Relaxed point defects in NiWPt3V (Pmmn)

Each is one defect in a periodic cell, named by the atoms that it adds and removes. Nearby atoms may have rearranged, and its site needn't be the most stable one. Unless it was free, the lattice is the bulk crystal's, which may come from another functional.

One Ni vacancy (Ni15Pt48V16W16, net moment 0.2 μB), relaxed in r2SCAN:
95
Lattice="-5.4491 -7.6285 0 -10.9043 0.0043 0 -21.8085 0.0086 -16.3514" pbc="T T T"
Ni -34.748 -6.663 -15.795
Ni -32.029 -6.664 -15.786
Ni -29.309 -6.665 -15.795
Ni -26.578 -2.86 -15.788
Ni -23.852 -2.852 -15.79
Ni -32.03 -2.84 -15.788
Ni -29.304 -2.85 -15.791
W -33.385 -4.755 -14.488
W -30.674 -4.756 -14.489
W -27.949 -4.756 -14.5
W -25.205 -4.757 -14.5
W -30.659 -0.944 -14.5
W -27.934 -0.944 -14.489
W -25.223 -0.945 -14.488
W -22.499 -0.947 -14.5
Pt -32.029 -6.664 -13.166
Pt -29.291 -6.665 -13.186
Pt -26.577 -6.666 -13.248
Pt -23.862 -6.668 -13.186
Pt -26.578 -2.86 -13.172
Pt -23.852 -2.852 -13.177
Pt -29.304 -2.85 -13.178
Pt -21.126 -2.844 -13.172
Pt -27.938 -4.766 -11.63
Pt -25.216 -4.767 -11.631
Pt -22.489 -4.762 -11.63
Pt -19.761 -4.763 -11.63
Pt -25.215 -0.942 -11.63
Pt -22.488 -0.937 -11.631
Pt -19.766 -0.938 -11.63
Pt -17.039 -0.945 -11.63
V -29.305 -6.665 -10.255
V -23.848 -6.667 -10.255
V -21.124 -6.668 -10.256
V -26.578 -2.854 -10.259
V -23.852 -2.852 -10.255
V -18.4 -2.854 -10.256
V -21.126 -2.85 -10.259
V -26.577 -6.666 -10.245
Pt -25.215 -4.761 -8.921
Pt -22.488 -4.758 -8.923
Pt -19.763 -4.76 -8.923
Pt -17.036 -4.764 -8.921
Pt -14.312 -0.95 -8.923
Pt -22.489 -0.943 -8.921
Pt -19.764 -0.944 -8.921
Pt -17.037 -0.949 -8.923
Pt -23.849 -6.667 -7.429
Pt -21.124 -6.668 -7.43
Pt -18.399 -6.669 -7.429
Pt -15.672 -6.671 -7.408
Pt -21.126 -2.852 -7.428
Pt -18.4 -2.854 -7.428
Pt -15.674 -2.857 -7.428
Pt -12.948 -2.856 -7.428
V -19.763 -4.761 -6.096
V -17.038 -4.763 -6.09
V -14.308 -4.764 -6.09
V -11.583 -4.764 -6.096
V -8.858 -0.95 -6.09
V -17.037 -0.948 -6.096
V -14.312 -0.949 -6.096
V -11.587 -0.949 -6.09
Pt -21.124 -6.668 -4.725
Pt -18.399 -6.67 -4.724
Pt -15.672 -6.671 -4.686
Pt -12.945 -6.672 -4.724
Pt -18.4 -2.854 -4.72
Pt -15.674 -2.858 -4.722
Pt -12.948 -2.856 -4.72
Pt -10.222 -2.855 -4.722
Pt -17.037 -4.767 -3.172
Pt -14.309 -4.768 -3.172
Pt -11.583 -4.765 -3.181
Pt -8.858 -4.766 -3.181
Pt -6.133 -0.951 -3.181
Pt -14.312 -0.947 -3.181
Pt -11.586 -0.945 -3.172
Pt -8.858 -0.946 -3.172
W -12.955 -6.672 -1.859
W -10.22 -6.673 -1.864
W -7.485 -6.674 -1.859
W -12.948 -2.856 -1.869
W -10.222 -2.853 -1.863
W -7.496 -2.859 -1.87
W -4.769 -2.864 -1.863
W -15.672 -6.671 -1.782
Ni -14.322 -4.777 -0.552
Ni -11.583 -4.759 -0.564
Ni -8.859 -4.761 -0.564
Ni -6.12 -4.779 -0.553
Ni -6.132 -0.956 -0.564
Ni -3.408 -0.958 -0.564
Ni -11.574 -0.935 -0.552
Ni -8.871 -0.938 -0.553
